Hexagonal Ti6BP2 from first principles

The starting structure is a guess, made by putting other elements into another crystal's structure, and relaxing or resizing it with learned potentials.

How was it computed?
Structure relaxed by r2SCAN in our DFT code. Also run on that structure: the hybrid HSE06 (our DFT code). Relaxed separately: PBEsol (our DFT code) and the machine-learned potential PET-OMat-S.

Computing times, on virtual CPUs of a shared AMD EPYC server
Method | k-points | One run
r2SCAN (our DFT code) | 5×5×9 | 26 s on 1 CPU
r2SCAN (VASP) | 5×5×9 | not given
PBEsol (our DFT code) | 5×5×9 | 18 s on 1 CPU
r2SCAN-L (VASP) | 5×5×9 | not given
r2SCAN (our DFT code, second run) | 5×5×9 | 22 s on 1 CPU
HSE06 (our DFT code) | 5×5×9 | 60 s on 4 CPUs
PET-OMat-S | n/a | under 1 s on 1 CPU
One run is the wall time to compute the 9-atom cell from scratch, at fixed geometry with those k-points, plus any analysis of its bands, orbitals and charges, which differs between methods.

The formation energy's elemental references include orthorhombic P. HSE06 tends to make a metal's bands too wide and its moments too large, so a GGA is often nearer to measurement. The density of states is a broadened average over interpolated bands, and can be 20% or more from the value at the Fermi level itself.

Where are the atoms?
{"space_group": "P-62m (No. 189)", "abc_angstrom": [6.564, 6.564, 3.368], "angles": [90, 90, 120], "sites": [["B", "1a", 0, 0, 0], ["P", "2d", 0.3333, 0.6667, 0.5], ["Ti", "3f", 0, 0.4051, 0], ["Ti", "3g", 0, 0.7591, 0.5]]}

What does the calculation predict?
Property | r2SCAN | HSE06 | PBEsol | PET-OMat-S
Formation energy (eV/atom) | −1.033 | n/a | −1.024 | −0.914
Volume per atom (Å³) | 13.96 | n/a | 13.62 | 14.07
Bulk modulus (GPa) | n/a | n/a | 175 | 152
Density of states at E_F (states/eV per atom) | 0.33 | 0.25 | 0.34 | n/a
Shear modulus (GPa) | n/a | n/a | 119 | 101
Debye temperature from elasticity (K) | n/a | n/a | 682 | 633
Highest phonon at Γ (cm⁻¹) | n/a | n/a | 617 | 586

It has no band gap in r2SCAN, and the states at the Fermi level are mainly Ti d. It has none in HSE06 either.

What is known of its stability?
At 0 K, PBEsol finds no imaginary vibration at the zone centre.